Relaxed structures from a DFT study of Ti(CH3CH(CH3)OH)(NH) adsorbed on N/Ti-terminated TiN(100)

They can include metastable forms and reference structures, such as a clean host or a free molecule. Learned potentials proposed many of the starting structures, and made any amorphous part.

A slab (C3H9N49OTi49), relaxed in rev-vdW-DF2 with the first 48 atoms held:
111
Lattice="10.7848 0 0 -4.148 9.9552 0 0 0 25" pbc="T T F"
N 0.01 0 6
Ti 2.084 0.415 6
N 4.158 0.83 6
Ti 6.232 1.244 6
N 8.306 1.659 6
Ti -0.405 2.074 6
N 1.669 2.489 6
Ti 3.743 2.904 6
N 5.817 3.318 6
Ti 7.891 3.733 6
N -0.82 4.148 6
Ti 1.254 4.563 6
N 3.328 4.978 6
Ti 5.402 5.392 6
N 7.476 5.807 6
Ti -1.234 6.222 6
N 0.84 6.637 6
Ti 2.914 7.052 6
N 4.988 7.466 6
Ti 7.062 7.881 6
N -1.649 8.296 6
Ti 0.425 8.711 6
N 2.499 9.126 6
Ti 4.573 9.54 6
Ti 0.01 0 8.115
N 2.084 0.415 8.115
Ti 4.158 0.83 8.115
N 6.232 1.244 8.115
Ti 8.306 1.659 8.115
N -0.405 2.074 8.115
Ti 1.669 2.489 8.115
N 3.743 2.904 8.115
Ti 5.817 3.318 8.115
N 7.891 3.733 8.115
Ti -0.82 4.148 8.115
N 1.254 4.563 8.115
Ti 3.328 4.978 8.115
N 5.402 5.392 8.115
Ti 7.476 5.807 8.115
N -1.234 6.222 8.115
Ti 0.84 6.637 8.115
N 2.914 7.052 8.115
Ti 4.988 7.466 8.115
N 7.062 7.881 8.115
Ti -1.649 8.296 8.115
N 0.425 8.711 8.115
Ti 2.499 9.126 8.115
N 4.573 9.54 8.115
N 0.01 -0.001 10.239
Ti 2.08 0.449 10.23
N 4.156 0.833 10.238
Ti 6.224 1.244 10.205
N 8.306 1.658 10.235
Ti -0.386 2.093 10.215
Ti 3.714 2.915 10.217
N 5.814 3.317 10.239
Ti 7.903 3.741 10.218
N -0.817 4.146 10.245
Ti 5.399 5.393 10.223
N 7.479 5.809 10.244
N 0.842 6.63 10.232
Ti 2.907 7.038 10.227
N 4.99 7.467 10.24
Ti 7.067 7.872 10.212
N -1.651 8.299 10.236
Ti 0.426 8.7 10.224
N 2.5 9.126 10.232
Ti 4.572 9.537 10.207
N 1.67 2.49 10.268
Ti 1.253 4.545 10.322
N 3.329 4.977 10.255
Ti -1.218 6.202 10.251
Ti 10.775 0 12.227
Ti 4.178 0.832 12.223
Ti 8.287 1.632 12.221
Ti 5.83 3.304 12.226
Ti 7.45 5.813 12.238
Ti 4.989 7.484 12.233
Ti -1.674 8.323 12.22
Ti 2.515 9.14 12.22
N -0.439 2.045 12.327
N 3.774 2.899 12.335
Ti -0.914 4.083 12.293
Ti 3.42 4.994 12.297
Ti 0.862 6.738 12.25
N 2.086 0.397 12.403
N 6.231 1.244 12.381
Ti 1.695 2.412 12.441
N 7.876 3.722 12.395
N 1.248 4.571 12.394
N 5.413 5.395 12.399
N -1.245 6.234 12.444
N 2.925 7.072 12.385
N 7.06 7.882 12.385
N 0.427 8.731 12.383
N 4.572 9.541 12.383
H -0.603 6.304 14.05
Ti 1.154 4.473 14.286
N 1.6 2.728 14.521
O 0.221 6.346 14.688
H -0.992 8.842 14.754
H 1.717 1.888 15.091
H 1.494 8.714 15.077
H -2.06 7.554 15.421
C -1.154 8.154 15.601
C 0.067 7.278 15.819
H 2.223 7.4 16.042
C 1.354 8.068 15.957
H -1.331 8.771 16.495
H -0.087 6.643 16.709
H 1.31 8.704 16.854

A slab (C3H9N49OTi49), relaxed in rev-vdW-DF2 with the first 48 atoms held:
111
Lattice="10.7848 0 0 -4.148 9.9552 0 0 0 25" pbc="T T F"
N 0.01 0 6
Ti 2.084 0.415 6
N 4.158 0.83 6
Ti 6.232 1.244 6
N 8.306 1.659 6
Ti -0.405 2.074 6
N 1.669 2.489 6
Ti 3.743 2.904 6
N 5.817 3.318 6
Ti 7.891 3.733 6
N -0.82 4.148 6
Ti 1.254 4.563 6
N 3.328 4.978 6
Ti 5.402 5.392 6
N 7.476 5.807 6
Ti -1.234 6.222 6
N 0.84 6.637 6
Ti 2.914 7.052 6
N 4.988 7.466 6
Ti 7.062 7.881 6
N -1.649 8.296 6
Ti 0.425 8.711 6
N 2.499 9.126 6
Ti 4.573 9.54 6
Ti 0.01 0 8.115
N 2.084 0.415 8.115
Ti 4.158 0.83 8.115
N 6.232 1.244 8.115
Ti 8.306 1.659 8.115
N -0.405 2.074 8.115
Ti 1.669 2.489 8.115
N 3.743 2.904 8.115
Ti 5.817 3.318 8.115
N 7.891 3.733 8.115
Ti -0.82 4.148 8.115
N 1.254 4.563 8.115
Ti 3.328 4.978 8.115
N 5.402 5.392 8.115
Ti 7.476 5.807 8.115
N -1.234 6.222 8.115
Ti 0.84 6.637 8.115
N 2.914 7.052 8.115
Ti 4.988 7.466 8.115
N 7.062 7.881 8.115
Ti -1.649 8.296 8.115
N 0.425 8.711 8.115
Ti 2.499 9.126 8.115
N 4.573 9.54 8.115
N 4.156 0.832 10.244
Ti 6.221 1.237 10.218
N 8.31 1.661 10.239
Ti -0.377 2.064 10.217
Ti 3.725 2.884 10.215
N 5.818 3.32 10.235
Ti 7.9 3.733 10.205
N -0.817 4.145 10.241
Ti 1.259 4.527 10.227
N 3.329 4.978 10.239
Ti 5.404 5.396 10.207
N 7.476 5.806 10.233
Ti -1.237 6.232 10.223
N 0.842 6.633 10.24
Ti 2.911 7.06 10.21
N 4.986 7.466 10.239
Ti 7.067 7.894 10.228
N -1.651 8.303 10.229
Ti 0.409 8.732 10.248
N 2.495 9.123 10.245
Ti 4.575 9.54 10.223
N 0.009 0.001 10.254
Ti 2.085 0.433 10.318
N 1.669 2.488 10.268
Ti 8.293 1.674 12.227
Ti 5.837 3.345 12.221
Ti -0.837 4.148 12.228
Ti 3.348 4.977 12.227
Ti 7.462 5.792 12.221
Ti 0.868 6.607 12.219
Ti 4.986 7.448 12.233
Ti -1.679 8.199 12.246
Ti 2.526 9.119 12.239
Ti 4.253 0.895 12.292
N -0.436 2.08 12.335
N 3.777 2.932 12.328
Ti 6.553 9.941 12.296
N 2.09 0.407 12.391
N 6.247 1.256 12.395
Ti 1.646 2.563 12.439
N 7.893 3.734 12.381
N 1.254 4.581 12.405
N 5.404 5.392 12.384
N -1.236 6.207 12.389
N 2.916 7.05 12.383
N 7.05 7.862 12.388
N 0.438 8.697 12.444
N 4.561 9.538 12.4
H -0.232 8.599 14.013
Ti 2.173 0.495 14.283
N 1.734 2.24 14.521
O -1.073 8.546 14.636
H -0.776 6.533 14.957
H 1.598 3.081 15.084
H 7.634 7.13 15.389
C -1.014 7.419 15.574
H 1.057 7.809 16.09
C -2.395 7.26 16.177
C 0.086 7.671 16.588
H -2.418 6.38 16.836
H -2.665 8.144 16.777
H -0.132 8.569 17.186
H 0.172 6.811 17.269

A slab (C3H9N49OTi49), relaxed in rev-vdW-DF2 with the first 48 atoms held:
111
Lattice="10.7848 0 0 -4.148 9.9552 0 0 0 25" pbc="T T F"
N 0.01 0 6
Ti 2.084 0.415 6
N 4.158 0.83 6
Ti 6.232 1.244 6
N 8.306 1.659 6
Ti -0.405 2.074 6
N 1.669 2.489 6
Ti 3.743 2.904 6
N 5.817 3.318 6
Ti 7.891 3.733 6
N -0.82 4.148 6
Ti 1.254 4.563 6
N 3.328 4.978 6
Ti 5.402 5.392 6
N 7.476 5.807 6
Ti -1.234 6.222 6
N 0.84 6.637 6
Ti 2.914 7.052 6
N 4.988 7.466 6
Ti 7.062 7.881 6
N -1.649 8.296 6
Ti 0.425 8.711 6
N 2.499 9.126 6
Ti 4.573 9.54 6
Ti 0.01 0 8.115
N 2.084 0.415 8.115
Ti 4.158 0.83 8.115
N 6.232 1.244 8.115
Ti 8.306 1.659 8.115
N -0.405 2.074 8.115
Ti 1.669 2.489 8.115
N 3.743 2.904 8.115
Ti 5.817 3.318 8.115
N 7.891 3.733 8.115
Ti -0.82 4.148 8.115
N 1.254 4.563 8.115
Ti 3.328 4.978 8.115
N 5.402 5.392 8.115
Ti 7.476 5.807 8.115
N -1.234 6.222 8.115
Ti 0.84 6.637 8.115
N 2.914 7.052 8.115
Ti 4.988 7.466 8.115
N 7.062 7.881 8.115
Ti -1.649 8.296 8.115
N 0.425 8.711 8.115
Ti 2.499 9.126 8.115
N 4.573 9.54 8.115
Ti 2.086 0.412 10.222
N 4.158 0.832 10.24
Ti 6.229 1.242 10.207
N 8.305 1.658 10.235
Ti -0.402 2.087 10.217
N 1.669 2.492 10.244
Ti 3.733 2.905 10.212
N 5.816 3.318 10.239
Ti 7.902 3.758 10.215
N -0.823 4.149 10.245
N 3.332 4.977 10.236
Ti 5.435 5.402 10.23
N 0.832 6.636 10.233
Ti 2.904 7.049 10.223
N 4.992 7.466 10.238
Ti 7.083 7.859 10.217
Ti 0.415 8.7 10.227
N 2.499 9.127 10.232
Ti 4.576 9.533 10.205
N -4.138 9.951 10.239
Ti 1.23 4.57 10.25
N 7.477 5.808 10.268
Ti -1.25 6.214 10.322
N -1.65 8.296 10.255
Ti 10.777 0.006 12.226
Ti 4.174 0.838 12.233
Ti 8.289 1.631 12.222
Ti 1.685 2.467 12.238
Ti 5.825 3.299 12.227
Ti 3.363 4.965 12.22
Ti 4.982 7.485 12.223
Ti 2.506 9.146 12.22
N 7.877 3.69 12.327
Ti -0.843 4.036 12.293
Ti 0.925 6.696 12.25
N 7.045 7.907 12.335
Ti -1.669 8.387 12.297
N 2.083 0.425 12.399
N 6.233 1.244 12.384
N -0.409 2.056 12.395
N 3.745 2.902 12.386
N 1.269 4.557 12.441
N 5.385 5.387 12.403
Ti 7.396 5.801 12.441
N -1.224 6.219 12.395
N 2.931 7.061 12.384
N 0.439 8.728 12.386
N 4.573 9.539 12.381
H 1.081 5.17 14.058
Ti -1.28 6.093 14.287
N 7.723 5.834 14.521
O 0.807 5.944 14.698
H 3.576 5.829 14.754
H 6.905 5.614 15.091
H 2.459 8.048 15.147
H 2.83 4.316 15.387
C 3.015 5.382 15.594
C 1.723 6.141 15.835
C 1.928 7.632 16.017
H 0.967 8.156 16.122
H 3.654 5.446 16.486
H 1.203 5.718 16.713
H 2.531 7.821 16.918

A slab (C3H9N49OTi49), relaxed in rev-vdW-DF2 with the first 48 atoms held:
111
Lattice="10.7848 0 0 -4.148 9.9552 0 0 0 25" pbc="T T F"
N 0.01 0 6
Ti 2.084 0.415 6
N 4.158 0.83 6
Ti 6.232 1.244 6
N 8.306 1.659 6
Ti -0.405 2.074 6
N 1.669 2.489 6
Ti 3.743 2.904 6
N 5.817 3.318 6
Ti 7.891 3.733 6
N -0.82 4.148 6
Ti 1.254 4.563 6
N 3.328 4.978 6
Ti 5.402 5.392 6
N 7.476 5.807 6
Ti -1.234 6.222 6
N 0.84 6.637 6
Ti 2.914 7.052 6
N 4.988 7.466 6
Ti 7.062 7.881 6
N -1.649 8.296 6
Ti 0.425 8.711 6
N 2.499 9.126 6
Ti 4.573 9.54 6
Ti 0.01 0 8.115
N 2.084 0.415 8.115
Ti 4.158 0.83 8.115
N 6.232 1.244 8.115
Ti 8.306 1.659 8.115
N -0.405 2.074 8.115
Ti 1.669 2.489 8.115
N 3.743 2.904 8.115
Ti 5.817 3.318 8.115
N 7.891 3.733 8.115
Ti -0.82 4.148 8.115
N 1.254 4.563 8.115
Ti 3.328 4.978 8.115
N 5.402 5.392 8.115
Ti 7.476 5.807 8.115
N -1.234 6.222 8.115
Ti 0.84 6.637 8.115
N 2.914 7.052 8.115
Ti 4.988 7.466 8.115
N 7.062 7.881 8.115
Ti -1.649 8.296 8.115
N 0.425 8.711 8.115
Ti 2.499 9.126 8.115
N 4.573 9.54 8.115
N 0.012 0.001 10.239
Ti 2.087 0.406 10.21
N 4.156 0.833 10.24
Ti 6.234 1.234 10.223
N 8.307 1.66 10.233
Ti -0.406 2.071 10.207
N 1.669 2.489 10.239
Ti 3.739 2.939 10.228
N 5.814 3.321 10.241
Ti 7.882 3.733 10.205
N -0.821 4.147 10.235
Ti 1.273 4.583 10.216
Ti 5.374 5.402 10.217
N 7.473 5.805 10.239
Ti -1.224 6.23 10.218
N 0.841 6.634 10.244
Ti 7.059 7.881 10.223
N -1.646 8.298 10.245
Ti 0.441 8.69 10.248
N 2.501 9.119 10.229
Ti 4.567 9.527 10.227
N 3.329 4.979 10.268
Ti 2.912 7.034 10.318
N 4.989 7.465 10.254
Ti 0.012 0.018 12.233
Ti 4.13 0.859 12.219
Ti 8.321 1.674 12.221
Ti 1.649 2.49 12.227
Ti 5.835 3.319 12.228
Ti -0.839 4.121 12.222
Ti 7.489 5.792 12.227
Ti -1.676 8.303 12.239
Ti 2.528 9.222 12.246
N 1.22 4.535 12.328
N 5.433 5.387 12.335
Ti 0.744 6.572 12.292
Ti 5.082 7.481 12.296
N 2.081 0.417 12.383
N 6.234 1.259 12.39
N -0.406 2.075 12.384
N 3.743 2.885 12.405
N 7.89 3.732 12.381
Ti 3.352 4.903 12.439
N -1.25 6.211 12.395
N 2.907 7.059 12.391
N 7.073 7.884 12.4
N 0.411 8.724 12.444
N 4.585 9.559 12.388
H 1.08 8.824 14.014
Ti 2.825 6.972 14.283
N 3.263 5.227 14.521
O 1.921 8.874 14.638
H 5.802 0.937 14.957
H 3.399 4.386 15.085
H 8.155 0.295 15.44
C 6.01 0.046 15.577
H -0.227 9.65 16.045
C 7.379 0.177 16.211
C 0.735 9.769 16.566
H 3.471 9.242 16.815
H 7.405 1.056 16.872
H 4.797 0.674 17.245
H 0.921 8.866 17.167

A slab (C3H9N49OTi49), relaxed in rev-vdW-DF2 with the first 48 atoms held:
111
Lattice="10.7848 0 0 -4.148 9.9552 0 0 0 25" pbc="T T F"
N 0.01 0 6
Ti 2.084 0.415 6
N 4.158 0.83 6
Ti 6.232 1.244 6
N 8.306 1.659 6
Ti -0.405 2.074 6
N 1.669 2.489 6
Ti 3.743 2.904 6
N 5.817 3.318 6
Ti 7.891 3.733 6
N -0.82 4.148 6
Ti 1.254 4.563 6
N 3.328 4.978 6
Ti 5.402 5.392 6
N 7.476 5.807 6
Ti -1.234 6.222 6
N 0.84 6.637 6
Ti 2.914 7.052 6
N 4.988 7.466 6
Ti 7.062 7.881 6
N -1.649 8.296 6
Ti 0.425 8.711 6
N 2.499 9.126 6
Ti 4.573 9.54 6
Ti 0.01 0 8.115
N 2.084 0.415 8.115
Ti 4.158 0.83 8.115
N 6.232 1.244 8.115
Ti 8.306 1.659 8.115
N -0.405 2.074 8.115
Ti 1.669 2.489 8.115
N 3.743 2.904 8.115
Ti 5.817 3.318 8.115
N 7.891 3.733 8.115
Ti -0.82 4.148 8.115
N 1.254 4.563 8.115
Ti 3.328 4.978 8.115
N 5.402 5.392 8.115
Ti 7.476 5.807 8.115
N -1.234 6.222 8.115
Ti 0.84 6.637 8.115
N 2.914 7.052 8.115
Ti 4.988 7.466 8.115
N 7.062 7.881 8.115
Ti -1.649 8.296 8.115
N 0.425 8.711 8.115
Ti 2.499 9.126 8.115
N 4.573 9.54 8.115
N 0.008 0.007 10.229
Ti 2.068 0.436 10.248
N 4.155 0.828 10.245
Ti 6.235 1.244 10.223
N 1.667 2.491 10.244
Ti 3.732 2.896 10.218
N 5.821 3.32 10.239
Ti 7.919 3.723 10.217
Ti 1.236 4.543 10.216
N 3.329 4.979 10.236
Ti 5.411 5.393 10.205
N 7.479 5.804 10.241
Ti -1.23 6.186 10.227
N 0.84 6.637 10.239
Ti 2.915 7.055 10.207
N 4.987 7.465 10.233
Ti 7.059 7.892 10.223
N -1.647 8.293 10.24
Ti 0.422 8.72 10.21
N 2.497 9.125 10.239
Ti 4.578 9.553 10.228
N 8.305 1.661 10.254
Ti -0.404 2.092 10.318
N -0.82 4.147 10.268
Ti 4.185 0.823 12.239
Ti 5.804 3.334 12.227
Ti 3.348 5.004 12.222
Ti 7.459 5.807 12.228
Ti 0.86 6.636 12.227
Ti 4.973 7.451 12.221
Ti -1.621 8.267 12.219
Ti 2.497 9.107 12.233
Ti 6.618 9.859 12.246
Ti 8.212 1.645 12.296
Ti 1.764 2.553 12.292
N 7.86 3.739 12.335
N 1.288 4.591 12.328
N 2.097 0.401 12.444
N 6.221 1.242 12.4
N -0.399 2.066 12.391
N 3.758 2.915 12.395
Ti -0.843 4.223 12.439
N 5.404 5.393 12.381
N -1.235 6.24 12.405
N 2.915 7.051 12.384
N 7.06 7.866 12.389
N 0.427 8.709 12.383
N 4.561 9.521 12.388
H 1.425 0.301 14.018
Ti -0.317 2.154 14.283
N -0.755 3.899 14.521
O 0.582 0.249 14.637
H -3.267 8.192 14.963
H -0.891 4.74 15.084
H 5.139 8.784 15.377
C -3.511 9.077 15.577
H -1.445 9.473 16.108
C 5.889 8.917 16.171
C -2.42 9.333 16.599
H 5.863 8.038 16.831
H 5.612 9.801 16.767
H 1.504 0.276 17.195
H -2.337 8.474 17.282
